Relaxed point defects in KCuZrS3 (P21/m)

Each is one defect in a periodic cell, named by the atoms that it adds and removes. Nearby atoms may have rearranged, and its site needn't be the most stable one. Unless it was free, the lattice is the bulk crystal's, which may come from another functional.

One S vacancy (Cu8K8S23Zr8, charge +2), relaxed in r2SCAN:
47
Lattice="-5.2541 0 -8.4903 8.47 -7.5351 0.0302 -8.47 -7.5351 -0.0302" pbc="T T T"
Zr -8.463 -6.595 -7.601
S -6.711 -12.223 -7.34
S 1.757 -8.505 -7.3
S -6.71 -8.436 -7.347
S -6.711 -4.754 -7.344
S -1.751 -12.336 -7.173
S -1.772 -8.481 -7.196
S -10.22 -8.391 -7.203
S -1.772 -4.705 -7.196
Zr -8.453 -10.375 -7.142
Zr 0.014 -10.35 -7.112
Zr 0.028 -6.593 -7.073
K -4.285 -14.131 -6.359
K -4.145 -10.396 -6.295
K -4.199 -6.593 -6.339
K -4.149 -2.79 -6.298
Cu -6.997 -8.821 -5.18
Cu -6.995 -4.369 -5.178
Cu 1.2 -8.512 -5.08
Cu 1.221 -4.69 -5.089
S -0.117 -10.43 -4.591
S -0.062 -6.595 -4.587
S -0.109 -2.771 -4.593
S -5.194 -12.247 -3.879
S -5.187 -8.511 -3.889
S 3.268 -8.48 -3.85
S -5.186 -4.684 -3.886
Cu -6.525 -10.436 -3.326
Cu 1.94 -10.294 -3.293
Cu -6.159 -6.599 -3.331
Cu 1.974 -6.593 -3.35
K -1.039 -8.498 -2.202
K -1.041 -4.7 -2.208
K -1.074 -12.215 -2.105
K -1.077 -0.981 -2.107
S -3.478 -6.595 -1.481
Zr -5.381 -8.571 -1.351
Zr 3.185 -8.439 -1.355
Zr 3.185 -4.758 -1.353
Zr -5.38 -4.626 -1.352
S -3.52 -10.34 -1.279
S -7.062 -6.596 -1.263
S 5.001 -6.598 -1.253
S -3.517 -2.853 -1.279
S 1.405 -10.336 -1.09
S 1.431 -6.596 -1.126
S 1.402 -2.856 -1.093

One S vacancy (Cu8K8S23Zr8, charge -2), loosely relaxed in r2SCAN:
47
Lattice="-5.2541 0 -8.4903 8.47 -7.5351 0.0302 -8.47 -7.5351 -0.0302" pbc="T T T"
S -6.639 -8.466 -7.371
Zr -8.457 -6.621 -7.353
S -6.654 -4.728 -7.366
S -6.724 -12.233 -7.312
S 1.731 -8.489 -7.285
S -1.807 -12.314 -7.189
S -1.766 -8.508 -7.194
S -10.291 -8.418 -7.214
S -1.781 -4.677 -7.188
Zr 0.041 -10.5 -7.099
Zr -8.438 -10.224 -7.131
Zr 0.013 -6.569 -7.08
K -4.309 -14.131 -6.401
K -4.235 -10.358 -6.362
K -4.229 -6.597 -6.357
K -4.251 -2.826 -6.369
Cu -7.326 -8.004 -5.19
Cu -7.342 -5.204 -5.192
Cu 1.199 -8.541 -5.072
Cu 1.2 -4.656 -5.065
S -0.016 -10.558 -4.586
S -0.074 -6.595 -4.558
S -0.019 -2.628 -4.592
S -5.186 -12.235 -3.891
S -5.189 -8.466 -3.898
S 3.297 -8.489 -3.86
S -5.197 -4.729 -3.903
Cu 1.996 -10.388 -3.359
Cu -6.49 -10.335 -3.396
Cu -6.521 -6.597 -3.402
Cu 2.013 -6.603 -3.338
K -0.993 -12.265 -2.085
K -0.965 -8.523 -2.142
K -0.971 -4.681 -2.149
K -1.013 -0.932 -2.098
Zr -5.265 -8.431 -1.416
S -3.362 -6.601 -1.379
Zr -5.264 -4.791 -1.42
S -3.426 -10.355 -1.283
Zr 3.207 -8.536 -1.334
Zr 3.208 -4.626 -1.336
S -3.438 -2.847 -1.276
S -7.086 -6.6 -1.212
S 5.002 -6.588 -1.226
S 1.459 -10.377 -1.131
S 1.496 -6.596 -1.124
S 1.434 -2.812 -1.138

One S vacancy (Cu8K8S23Zr8, charge -1, atomic moments summing to 0.6 μB), loosely relaxed in r2SCAN:
47
Lattice="-5.2541 0 -8.4903 8.47 -7.5351 0.0302 -8.47 -7.5351 -0.0302" pbc="T T T"
S -6.665 -8.477 -7.382
S -6.672 -4.713 -7.375
S -6.718 -12.237 -7.314
S 1.752 -8.488 -7.282
Zr -8.452 -6.604 -7.344
S -1.783 -12.306 -7.189
S -1.763 -8.496 -7.185
S -10.257 -8.423 -7.214
S -1.765 -4.693 -7.183
Zr 0.05 -10.441 -7.083
Zr -8.421 -10.282 -7.115
Zr 0.018 -6.589 -7.067
K -4.274 -14.13 -6.381
K -4.223 -10.356 -6.344
K -4.236 -6.594 -6.349
K -4.227 -2.83 -6.349
Cu -7.315 -7.999 -5.201
Cu -7.325 -5.202 -5.2
Cu 1.2 -8.539 -5.066
Cu 1.203 -4.655 -5.064
S -0.022 -10.547 -4.59
S -0.069 -6.595 -4.559
S -0.019 -2.64 -4.593
S -5.187 -12.239 -3.889
S -5.2 -8.471 -3.901
S 3.286 -8.486 -3.858
S -5.205 -4.719 -3.904
Cu 1.985 -10.38 -3.355
Cu -6.488 -10.345 -3.387
Cu -6.523 -6.597 -3.401
Cu 2 -6.598 -3.339
K -0.994 -8.527 -2.171
K -0.995 -4.677 -2.171
K -1 -12.27 -2.116
K -1.011 -0.928 -2.12
Zr -5.275 -8.457 -1.432
S -3.395 -6.597 -1.377
Zr -5.274 -4.745 -1.434
S -3.45 -10.362 -1.274
Zr 3.202 -8.515 -1.345
Zr 3.204 -4.677 -1.344
S -3.452 -2.835 -1.271
S -7.058 -6.597 -1.201
S 5.007 -6.597 -1.225
S 1.455 -10.37 -1.126
S 1.476 -6.597 -1.121
S 1.448 -2.823 -1.128

One Zr vacancy (Cu8K8S24Zr7, charge -4), relaxed in r2SCAN:
47
Lattice="-5.2541 0 -8.4903 8.47 -7.5351 0.0302 -8.47 -7.5351 -0.0302" pbc="T T T"
S -6.71 -12.3 -7.341
S -1.847 -12.106 -7.251
S -10.323 -8.626 -7.285
S -6.621 -8.647 -7.324
S 1.763 -8.426 -7.313
S -6.619 -4.542 -7.326
S -1.813 -8.441 -7.245
S -1.813 -4.748 -7.246
Zr 0.044 -10.494 -7.1
Zr -8.428 -10.229 -7.134
Zr 0.003 -6.595 -7.098
K -4.412 -6.593 -6.375
K -4.053 -14.13 -6.339
K -4.232 -10.347 -6.349
K -4.232 -2.842 -6.34
Cu -7.34 -8.458 -5.149
Cu 1.216 -8.455 -5.104
Cu -7.326 -4.744 -5.145
Cu 1.204 -4.745 -5.102
S -0.098 -10.315 -4.576
S -0.112 -6.601 -4.569
S -0.102 -2.882 -4.58
S -8.532 -6.598 -4.491
S -5.153 -12.274 -3.92
S -5.189 -8.501 -3.884
S 3.319 -8.449 -3.885
S -5.181 -4.689 -3.879
Cu -6.478 -10.397 -3.45
Cu 2 -10.331 -3.415
Cu -6.525 -6.593 -3.357
Cu 1.984 -6.595 -3.382
K -0.971 -12.276 -2.164
K -0.964 -0.928 -2.163
K -1.022 -8.488 -2.056
K -1.026 -4.713 -2.053
Zr 3.19 -8.507 -1.362
S -3.452 -6.598 -1.371
Zr 3.188 -4.687 -1.366
S -3.436 -10.401 -1.32
Zr -5.172 -8.411 -1.344
S 4.997 -6.599 -1.278
Zr -5.174 -4.78 -1.338
S -3.439 -2.792 -1.321
S 1.463 -10.347 -1.193
S 1.446 -6.596 -1.168
S 1.465 -2.846 -1.196
S -6.966 -6.594 -1.105

One Zr vacancy (Cu8K8S24Zr7, charge -3, atomic moments summing to 0.8 μB), loosely relaxed in r2SCAN:
47
Lattice="-5.2541 0 -8.4903 8.47 -7.5351 0.0302 -8.47 -7.5351 -0.0302" pbc="T T T"
S -6.614 -4.52 -7.355
S -6.713 -12.291 -7.339
S -6.624 -8.621 -7.312
S 1.754 -8.422 -7.324
S -1.828 -12.126 -7.244
S -10.3 -8.593 -7.24
S -1.796 -8.447 -7.237
S -1.793 -4.74 -7.224
Zr 0.048 -10.476 -7.141
Zr -8.408 -10.221 -7.137
Zr 0.008 -6.589 -7.098
K -4.079 -14.125 -6.355
K -4.223 -10.354 -6.361
K -4.387 -6.584 -6.401
K -4.225 -2.834 -6.335
Cu -7.31 -4.736 -5.191
Cu 1.205 -8.467 -5.115
Cu -7.267 -8.448 -5.101
Cu 1.209 -4.738 -5.097
S -0.102 -10.366 -4.605
S -0.111 -6.601 -4.575
S -0.076 -2.83 -4.567
S -8.485 -6.586 -4.538
S -5.151 -12.271 -3.915
S -5.171 -8.5 -3.865
S 3.299 -8.46 -3.893
S -5.246 -4.727 -3.892
Cu -6.459 -10.414 -3.441
Cu 1.981 -10.327 -3.412
Cu -6.525 -6.669 -3.394
Cu 1.98 -6.597 -3.385
K -0.981 -12.282 -2.137
K -1.04 -8.48 -2.066
K -1.039 -4.72 -2.068
K -0.981 -0.927 -2.128
Zr 3.168 -8.497 -1.366
S -3.474 -6.59 -1.372
Zr 3.182 -4.694 -1.353
S -3.44 -10.397 -1.302
Zr -5.171 -8.412 -1.276
S 4.991 -6.6 -1.275
Zr -5.193 -4.779 -1.305
S -3.461 -2.804 -1.34
S 1.448 -10.351 -1.193
S 1.436 -6.591 -1.171
S 1.469 -2.841 -1.189
S -6.987 -6.611 -1.117

One interstitial S atom (Cu8K8S25Zr8, charge -2), loosely relaxed in r2SCAN:
49
Lattice="-5.2541 0 -8.4903 8.47 -7.5351 0.0302 -8.47 -7.5351 -0.0302" pbc="T T T"
S 1.684 -8.498 -7.371
S -6.785 -4.685 -7.395
S -6.833 -12.218 -7.35
S -6.833 -8.499 -7.341
S -10.36 -8.275 -7.307
S -1.881 -4.916 -7.304
S -1.85 -12.234 -7.21
S -1.856 -8.484 -7.212
Zr -0.09 -10.354 -7.093
Zr -8.437 -6.623 -7.13
Zr 0.03 -6.561 -7.111
K -4.484 -2.807 -6.735
Zr -8.973 -10.366 -6.641
K -4.321 -14.144 -6.425
K -4.349 -10.353 -6.424
K -4.309 -6.555 -6.403
Cu -7.276 -4.668 -5.157
Cu 1.202 -8.517 -5.13
Cu -7.066 -8.313 -5.115
Cu 1.391 -4.868 -5.097
S -2.258 -2.874 -4.93
S -0.139 -10.357 -4.579
S -8.505 -6.571 -4.61
S -0.031 -6.615 -4.585
S -7.833 -10.357 -4.427
S -4.875 -12.366 -3.902
S 3.266 -8.503 -3.895
S -4.867 -8.334 -3.888
S -5.213 -4.678 -3.923
Cu 1.948 -10.356 -3.382
Cu -5.87 -10.348 -3.4
Cu -6.422 -6.576 -3.401
Cu 2.048 -6.603 -3.381
K -1.146 -4.588 -2.478
K -1.157 -1.075 -2.501
K -1.069 -12.266 -2.114
K -1.076 -8.458 -2.117
Zr -5.174 -8.462 -1.402
Zr 3.156 -8.471 -1.394
Zr -5.312 -4.72 -1.423
Zr 3.29 -4.732 -1.386
S 5.038 -6.689 -1.275
S -3.43 -6.501 -1.292
S -3.543 -2.83 -1.269
S 1.582 -2.821 -1.28
S 1.402 -10.361 -1.165
S -7.029 -6.629 -1.22
S 1.439 -6.561 -1.196
S -3.467 -10.363 -1.016

One interstitial S atom (Cu8K8S25Zr8, charge -1, atomic moments summing to 0.7 μB), relaxed in r2SCAN:
49
Lattice="-5.2541 0 -8.4903 8.47 -7.5351 0.0302 -8.47 -7.5351 -0.0302" pbc="T T T"
S -6.839 -12.205 -7.36
S -6.835 -8.517 -7.359
S 1.716 -8.489 -7.365
S -6.754 -4.695 -7.396
S -10.349 -8.333 -7.315
S -1.876 -4.851 -7.297
S -1.824 -12.235 -7.223
S -1.832 -8.482 -7.223
Zr -0.05 -10.354 -7.107
Zr -8.446 -6.603 -7.142
Zr 0.02 -6.583 -7.114
Zr -8.826 -10.36 -6.826
K -4.387 -2.819 -6.553
K -4.295 -14.13 -6.419
K -4.314 -10.355 -6.432
K -4.29 -6.578 -6.406
Cu -7.265 -4.685 -5.166
Cu 1.205 -8.505 -5.134
Cu -7.112 -8.319 -5.127
Cu 1.351 -4.869 -5.102
S -1.978 -2.846 -4.794
S -0.123 -10.363 -4.603
S -8.536 -6.571 -4.629
S -0.065 -6.616 -4.6
S -7.965 -10.359 -4.474
S -4.992 -12.348 -3.927
S 3.268 -8.504 -3.902
S -4.985 -8.362 -3.919
S -5.202 -4.675 -3.934
Cu -5.96 -10.354 -3.394
Cu 1.945 -10.357 -3.388
Cu -6.452 -6.557 -3.41
Cu 2.013 -6.624 -3.38
K -1.091 -4.654 -2.311
K -1.091 -0.997 -2.319
K -1.078 -12.25 -2.143
K -1.081 -8.474 -2.148
Zr -5.228 -8.451 -1.413
Zr 3.159 -8.49 -1.399
Zr -5.308 -4.7 -1.43
Zr 3.237 -4.742 -1.39
S 5.007 -6.656 -1.278
S -3.458 -6.531 -1.304
S -3.52 -2.826 -1.282
S 1.531 -2.822 -1.253
S 1.399 -10.361 -1.172
S -7.036 -6.6 -1.219
S 1.429 -6.585 -1.188
S -3.488 -10.362 -1.111

One interstitial K atom (Cu8K9S24Zr8, charge +1), relaxed in r2SCAN:
49
Lattice="-5.2541 0 -8.4903 8.47 -7.5351 0.0302 -8.47 -7.5351 -0.0302" pbc="T T T"
S -6.681 -12.241 -7.382
S -6.667 -8.474 -7.362
S -6.684 -4.709 -7.38
S -10.234 -8.475 -7.276
S -1.752 -8.474 -7.251
S -1.732 -4.701 -7.25
S -1.733 -12.246 -7.248
S 1.78 -8.475 -7.247
Zr -8.39 -10.358 -7.149
Zr 0.033 -10.36 -7.106
Zr -8.393 -6.587 -7.147
Zr 0.035 -6.583 -7.108
K -4.281 -14.046 -6.528
K -4.285 -2.901 -6.531
K -4.161 -10.347 -6.353
K -4.162 -6.597 -6.354
Cu -7.2 -4.696 -5.158
Cu -7.202 -8.478 -5.145
Cu 1.135 -8.476 -5.078
Cu 1.272 -4.727 -5.13
S -0.095 -10.392 -4.612
S -8.468 -6.581 -4.616
S -0.094 -6.561 -4.614
S 0.003 -2.841 -4.588
K -2.361 -0.947 -4.224
S -5.123 -12.271 -3.956
S -5.125 -4.675 -3.955
S -5.111 -8.473 -3.947
S 3.188 -8.474 -3.921
Cu -6.38 -10.367 -3.435
Cu 1.97 -10.388 -3.379
Cu -6.382 -6.581 -3.434
Cu 1.974 -6.558 -3.382
K -0.977 -12.225 -2.164
K -0.988 -8.477 -2.177
K -0.977 -4.732 -2.16
K -0.733 -0.939 -1.689
Zr -5.184 -8.478 -1.464
Zr -5.194 -4.689 -1.453
Zr 3.193 -8.478 -1.397
Zr 3.276 -4.734 -1.425
S -3.407 -10.361 -1.307
S -3.405 -6.591 -1.303
S 5.07 -6.634 -1.317
S -3.399 -2.783 -1.349
S 1.5 -10.376 -1.153
S -6.911 -6.566 -1.216
S 1.5 -6.575 -1.156
S 1.56 -2.85 -1.186

One interstitial Cu atom (Cu9K8S24Zr8, charge +1), relaxed in r2SCAN:
49
Lattice="-5.2541 0 -8.4903 8.47 -7.5351 0.0302 -8.47 -7.5351 -0.0302" pbc="T T T"
Cu -5.634 -10.361 -8.104
S -6.637 -12.239 -7.404
S -6.632 -8.483 -7.395
S -6.677 -4.71 -7.378
S -10.23 -8.482 -7.272
S 1.792 -8.477 -7.344
S -1.76 -12.253 -7.218
Zr -8.453 -10.358 -7.165
Zr 0.079 -10.358 -7.163
S -1.763 -8.467 -7.217
Zr -8.446 -6.576 -7.175
S -1.761 -4.702 -7.244
Zr 0.024 -6.604 -7.143
K -4.203 -14.133 -6.335
K -4.205 -6.585 -6.336
K -4.197 -2.823 -6.311
K -3.275 -10.357 -5.213
Cu -7.234 -8.486 -5.179
Cu -7.259 -4.72 -5.167
Cu 1.242 -4.699 -5.154
Cu 1.208 -8.472 -5.132
S -8.545 -6.619 -4.677
S -0.097 -10.364 -4.63
S -0.071 -6.568 -4.646
S -0.057 -2.829 -4.646
S -5.229 -12.281 -3.909
S -5.231 -8.436 -3.909
S -5.254 -4.677 -3.875
S 3.214 -8.51 -3.844
Cu -6.496 -10.359 -3.413
Cu -6.529 -6.571 -3.388
Cu 1.946 -6.613 -3.36
Cu 1.884 -10.361 -3.314
K -1.073 -12.342 -2.255
K -1.068 -8.389 -2.25
K -1.077 -4.685 -2.207
K -1.075 -0.978 -2.206
S -3.473 -10.364 -1.356
Zr -5.321 -8.489 -1.414
Zr 3.145 -8.445 -1.357
Zr -5.324 -4.75 -1.388
Zr 3.148 -4.707 -1.385
S -3.511 -6.587 -1.321
S 4.96 -6.604 -1.291
S -3.544 -2.828 -1.302
S -7.067 -6.613 -1.165
S 1.422 -2.829 -1.16
S 1.405 -6.575 -1.138
S 1.364 -10.363 -1.044

One interstitial Zr atom (Cu8K8S24Zr9, charge +4), loosely relaxed in r2SCAN:
49
Lattice="-5.2541 0 -8.4903 8.47 -7.5351 0.0302 -8.47 -7.5351 -0.0302" pbc="T T T"
S -6.772 -12.138 -7.33
S -6.773 -4.837 -7.316
S -1.809 -12.2 -7.203
Zr -8.535 -10.434 -7.223
S -6.906 -8.485 -7.217
S -1.728 -8.49 -7.244
S 1.784 -8.488 -7.22
Zr -8.537 -6.537 -7.23
S -1.807 -4.769 -7.201
Zr 0.036 -10.37 -7.059
S -10.528 -8.481 -7.149
Zr 0.035 -6.604 -7.062
K -4.406 -13.907 -6.55
K -4.411 -3.062 -6.554
K -4.236 -10.273 -6.378
K -4.23 -6.694 -6.372
Cu 1.227 -8.485 -5.067
Cu 1.318 -4.788 -5.089
Cu -7.182 -4.669 -5.108
Cu -7.511 -8.485 -4.99
Zr -2.044 -0.954 -4.71
S 0.058 -10.359 -4.539
S -8.894 -6.642 -4.527
S 0.06 -6.61 -4.544
S -0.428 -2.789 -4.498
S 3.893 -8.486 -3.99
S -5.169 -12.168 -3.939
S -5.431 -8.48 -3.949
S -5.175 -4.801 -3.944
Cu 2.238 -10.287 -3.477
Cu 2.237 -6.684 -3.47
Cu -6.574 -10.423 -3.41
Cu -6.582 -6.545 -3.402
K -1.029 -12.084 -2.089
K -1.001 -8.491 -2.125
K -1.033 -4.893 -2.085
K -0.865 -0.949 -1.618
Zr -5.438 -8.484 -1.508
Zr 3.423 -8.481 -1.35
Zr 3.208 -4.779 -1.389
Zr -5.257 -4.669 -1.423
S 1.607 -10.264 -1.277
S -3.559 -6.698 -1.25
S 1.597 -6.71 -1.273
S -3.352 -2.895 -1.274
S -3.564 -10.28 -1.246
S -7.044 -6.52 -1.184
S 5.122 -6.54 -1.246
S 1.428 -2.915 -1.16

One interstitial Zr atom (Cu8K8S24Zr9, charge +3, atomic moments summing to 0.7 μB), loosely relaxed in r2SCAN:
49
Lattice="-5.2541 0 -8.4903 8.47 -7.5351 0.0302 -8.47 -7.5351 -0.0302" pbc="T T T"
S -6.772 -12.156 -7.326
S -6.819 -4.859 -7.327
S -1.849 -12.204 -7.193
Zr -8.524 -10.437 -7.234
S -10.519 -8.522 -7.211
S -6.899 -8.489 -7.246
S -1.732 -8.491 -7.242
S 1.763 -8.496 -7.225
S -1.814 -4.767 -7.212
Zr 0.043 -10.431 -7.056
Zr -8.66 -6.633 -7.12
Zr 0.014 -6.619 -7.064
K -4.427 -3.052 -6.559
K -4.424 -13.939 -6.549
K -4.246 -10.27 -6.376
K -4.265 -6.672 -6.39
Cu 1.2 -8.488 -5.071
Cu 1.299 -4.784 -5.086
Cu -7.179 -4.657 -5.118
Cu -7.448 -8.485 -5.014
Zr -2 -0.915 -4.725
S 0.038 -10.363 -4.537
S -8.786 -6.617 -4.474
S 0.041 -6.605 -4.543
S -0.394 -2.78 -4.521
S 3.863 -8.476 -3.979
S -5.175 -12.168 -3.945
S -5.39 -8.475 -3.932
S -5.172 -4.782 -3.941
Cu 2.237 -10.266 -3.476
Cu 2.239 -6.699 -3.48
Cu -6.567 -10.409 -3.41
Cu -6.568 -6.547 -3.387
K -1.01 -12.099 -2.082
K -1.006 -8.476 -2.125
K -1.023 -4.865 -2.068
K -0.859 -0.937 -1.634
Zr -5.388 -8.46 -1.472
Zr 3.41 -8.498 -1.363
Zr 3.192 -4.756 -1.396
Zr -5.236 -4.669 -1.429
S -3.539 -10.295 -1.258
S 1.593 -10.269 -1.278
S -3.545 -6.661 -1.253
S 1.592 -6.697 -1.28
S -3.348 -2.889 -1.27
S -7.02 -6.516 -1.165
S 5.105 -6.532 -1.24
S 1.431 -2.905 -1.169

S in place of one K atom (Cu8K7S25Zr8, charge +1), loosely relaxed in r2SCAN:
48
Lattice="-5.2541 0 -8.4903 8.47 -7.5351 0.0302 -8.47 -7.5351 -0.0302" pbc="T T T"
S -6.708 -12.239 -7.37
S -6.675 -8.481 -7.425
S -6.671 -4.711 -7.428
S -1.751 -12.259 -7.296
S -10.225 -8.461 -7.313
S 1.77 -8.487 -7.344
Zr 0.069 -10.405 -7.159
Zr -8.404 -10.312 -7.184
S -1.785 -8.481 -7.164
Zr -8.452 -6.591 -7.187
S -1.785 -4.711 -7.169
Zr 0.126 -6.599 -7.1
K -4.195 -10.53 -6.433
K -4.233 -6.596 -6.363
K -4.199 -2.663 -6.433
Cu -7.218 -8.442 -5.215
Cu -7.209 -4.748 -5.216
Cu 1.246 -8.54 -5.106
Cu 1.239 -4.643 -5.101
S -0.083 -10.389 -4.653
S -8.509 -6.594 -4.685
S -0.096 -2.803 -4.651
S -0.017 -6.597 -4.614
S 4.152 -6.577 -4.612
S -5.148 -8.524 -3.968
S -5.136 -4.665 -3.972
S -5.19 -12.215 -3.924
S 3.291 -8.51 -3.886
Cu -6.597 -10.21 -3.457
Cu -6.428 -6.589 -3.481
Cu 1.895 -10.492 -3.435
Cu 2.052 -6.597 -3.431
K -1.064 -12.287 -2.215
K -1.067 -8.496 -2.225
K -1.068 -4.705 -2.23
K -1.067 -0.902 -2.213
Zr -5.288 -8.452 -1.433
S -3.475 -6.596 -1.373
Zr -5.288 -4.74 -1.439
S -3.502 -10.394 -1.334
S -7.009 -6.593 -1.267
S -3.493 -2.806 -1.342
S 1.437 -10.348 -1.217
Zr 3.194 -8.503 -1.176
S 1.454 -6.591 -1.213
S 4.94 -6.584 -1.245
Zr 3.188 -4.686 -1.172
S 1.434 -2.845 -1.214

S in place of one K atom (Cu8K7S25Zr8, charge -1), loosely relaxed in r2SCAN:
48
Lattice="-5.2541 0 -8.4903 8.47 -7.5351 0.0302 -8.47 -7.5351 -0.0302" pbc="T T T"
S 1.642 -8.711 -8.313
S -6.665 -12.126 -7.339
S -6.627 -8.475 -7.296
S -6.603 -4.697 -7.31
S -1.674 -12.243 -7.172
S -10.19 -8.417 -7.16
Zr -8.426 -10.361 -7.087
Zr 0.076 -10.387 -7.074
S -1.692 -8.472 -7.11
Zr 0.271 -6.652 -7.128
Zr -8.341 -6.603 -7.089
S -1.687 -4.725 -7.147
S 2.54 -7.79 -6.691
K -4.142 -2.779 -6.33
K -4.14 -10.537 -6.244
K -4.115 -6.602 -6.238
Cu -7.168 -8.47 -5.074
Cu -7.128 -4.659 -5.092
Cu 1.258 -4.714 -5.085
Cu 1.284 -8.515 -4.976
S 0 -10.347 -4.552
S -0.047 -6.574 -4.582
S -8.403 -6.534 -4.592
S -0.012 -2.819 -4.543
S -5.193 -12.254 -3.818
S -5.116 -8.486 -3.837
S -5.091 -4.663 -3.843
S 3.292 -8.46 -3.669
K -2.079 -0.815 -3.423
Cu 2.028 -10.369 -3.251
Cu -6.451 -10.346 -3.32
Cu -6.376 -6.571 -3.344
Cu 1.955 -6.575 -3.269
K -0.991 -12.304 -2.063
K -1.031 -8.467 -2.141
K -1 -4.595 -2.099
Zr -5.27 -8.443 -1.328
Zr -5.254 -4.732 -1.325
Zr 3.17 -4.664 -1.301
S -3.514 -2.801 -1.27
S -3.457 -10.343 -1.241
Zr 3.098 -8.443 -1.204
S -3.412 -6.573 -1.246
S 4.937 -6.537 -1.208
S -6.976 -6.572 -1.144
S 1.475 -2.767 -1.069
S 1.436 -10.382 -1.045
S 1.392 -6.551 -1.045

S in place of one K atom (Cu8K7S25Zr8, charge -3), loosely relaxed in r2SCAN:
48
Lattice="-5.2541 0 -8.4903 8.47 -7.5351 0.0302 -8.47 -7.5351 -0.0302" pbc="T T T"
S 3.254 -7.667 -7.981
S -6.865 -12.318 -7.252
S -6.663 -8.516 -7.335
S -10.135 -8.416 -7.302
S -6.647 -4.611 -7.324
S -1.76 -12.287 -7.226
S -1.928 -4.607 -7.153
Zr -8.446 -10.4 -7.097
S -2.015 -8.542 -7.124
S 1.504 -8.331 -7.098
Zr -8.363 -6.513 -7.137
Zr -0.05 -10.288 -7.028
Zr -0.269 -6.636 -6.941
K -4.279 -10.67 -6.375
K -4.27 -6.549 -6.364
K -4.226 -2.535 -6.359
Cu -7.159 -8.488 -5.125
Cu -7.156 -4.666 -5.113
Cu 1.158 -4.731 -5.01
Cu 1.036 -8.459 -4.898
S -8.411 -6.57 -4.615
S -0.139 -10.443 -4.481
S -0.055 -2.783 -4.543
S -0.256 -6.544 -4.415
S -5.014 -8.532 -3.969
S -5.211 -12.332 -3.869
S -5.048 -4.606 -3.935
S 3.172 -8.45 -3.798
Cu -6.233 -6.588 -3.521
Cu -6.373 -10.361 -3.421
Cu 1.958 -10.389 -3.308
Cu 1.875 -6.587 -3.286
K -1.056 -0.888 -2.276
K -0.995 -8.54 -2.045
K -0.962 -4.6 -2.025
K -0.923 -12.414 -1.906
Zr -5.128 -8.484 -1.425
Zr -5.145 -4.633 -1.393
S -3.396 -10.453 -1.275
Zr 3.136 -8.469 -1.295
S -6.741 -6.573 -1.331
S -3.307 -6.554 -1.299
Zr 3.174 -4.767 -1.341
S 1.555 -2.771 -1.193
S -3.398 -2.723 -1.228
S 1.447 -10.444 -1.094
S 1.371 -6.568 -1.066
S 4.965 -6.628 -1.132

S in place of one K atom (Cu8K7S25Zr8, charge -2, atomic moments summing to 0.6 μB), loosely relaxed in r2SCAN:
48
Lattice="-5.2541 0 -8.4903 8.47 -7.5351 0.0302 -8.47 -7.5351 -0.0302" pbc="T T T"
S 3.214 -7.674 -8.026
S -6.865 -12.308 -7.253
S -6.642 -8.516 -7.335
S -10.145 -8.414 -7.294
S -6.656 -4.619 -7.325
S -1.74 -12.307 -7.229
S -1.913 -4.591 -7.152
Zr -8.439 -10.365 -7.091
S -1.97 -8.533 -7.114
S 1.505 -8.361 -7.094
Zr -8.357 -6.553 -7.13
Zr -0.056 -10.337 -7.015
Zr -0.256 -6.577 -6.934
K -4.257 -10.674 -6.356
K -4.222 -2.518 -6.351
K -4.254 -6.551 -6.339
Cu -7.153 -8.487 -5.122
Cu -7.156 -4.663 -5.111
Cu 1.162 -4.737 -5.007
Cu 1.066 -8.47 -4.897
S -8.411 -6.572 -4.622
S -0.125 -10.437 -4.476
S -0.047 -2.785 -4.546
S -0.234 -6.557 -4.416
S -5.025 -8.526 -3.959
S -5.214 -12.328 -3.868
S -5.053 -4.614 -3.932
S 3.188 -8.444 -3.787
Cu -6.257 -6.586 -3.514
Cu -6.381 -10.358 -3.42
Cu 1.978 -10.386 -3.3
Cu 1.886 -6.586 -3.276
K -1.111 -0.885 -2.322
K -1.001 -8.545 -2.06
K -0.976 -4.602 -2.041
K -0.938 -12.408 -1.921
Zr -5.146 -8.474 -1.428
Zr -5.144 -4.679 -1.41
Zr 3.173 -4.73 -1.357
S -3.412 -10.437 -1.28
Zr 3.131 -8.464 -1.298
S -6.769 -6.565 -1.323
S -3.316 -6.565 -1.307
S 1.542 -2.776 -1.19
S -3.43 -2.737 -1.231
S 1.472 -10.44 -1.085
S 1.39 -6.567 -1.054
S 4.945 -6.617 -1.129

S in place of one Cu atom (Cu7K8S25Zr8, charge +3), loosely relaxed in r2SCAN:
48
Lattice="-5.2541 0 -8.4903 8.47 -7.5351 0.0302 -8.47 -7.5351 -0.0302" pbc="T T T"
S -6.717 -8.457 -7.351
S -6.747 -12.207 -7.298
S -6.68 -4.727 -7.325
S -1.845 -4.677 -7.325
S -1.759 -12.215 -7.153
S -10.277 -8.458 -7.23
Zr -8.465 -10.308 -7.123
S -1.805 -8.497 -7.099
S 1.734 -8.428 -7.145
Zr -8.459 -6.598 -7.115
Zr 0 -6.498 -7.145
Zr 0.1 -10.399 -7.038
K -4.179 -14.055 -6.368
K -4.255 -10.316 -6.387
K -4.231 -2.843 -6.442
K -4.127 -6.566 -6.142
Cu -7.281 -8.425 -5.12
Cu -7.207 -4.72 -5.092
Cu 0.854 -8.357 -4.996
Cu 1.11 -4.736 -5.004
S -0.448 -6.459 -4.721
S -8.561 -6.56 -4.606
S -0.147 -2.752 -4.609
S -0.056 -10.383 -4.519
S -5.257 -12.029 -3.993
S -5.267 -8.461 -3.882
S 2.399 -7.182 -3.796
S -5.21 -4.703 -3.847
S 3.677 -8.772 -3.683
Cu -6.578 -10.307 -3.428
Cu 2.025 -10.324 -3.423
Cu -6.505 -6.577 -3.394
K -1.113 -8.453 -2.182
K -1.05 -4.719 -2.166
K -1.048 -12.241 -2.109
K -1.048 -0.928 -2.122
S 1.646 -6.766 -1.867
Zr 3.319 -4.548 -1.42
S -3.463 -10.29 -1.33
Zr -5.34 -8.431 -1.341
S -3.511 -6.59 -1.271
S 4.97 -6.594 -1.271
Zr -5.315 -4.768 -1.291
S -3.404 -2.907 -1.22
S 1.486 -10.326 -1.141
S -7.076 -6.578 -1.149
S 1.444 -2.847 -1.144
Zr 3.38 -8.649 -1.04
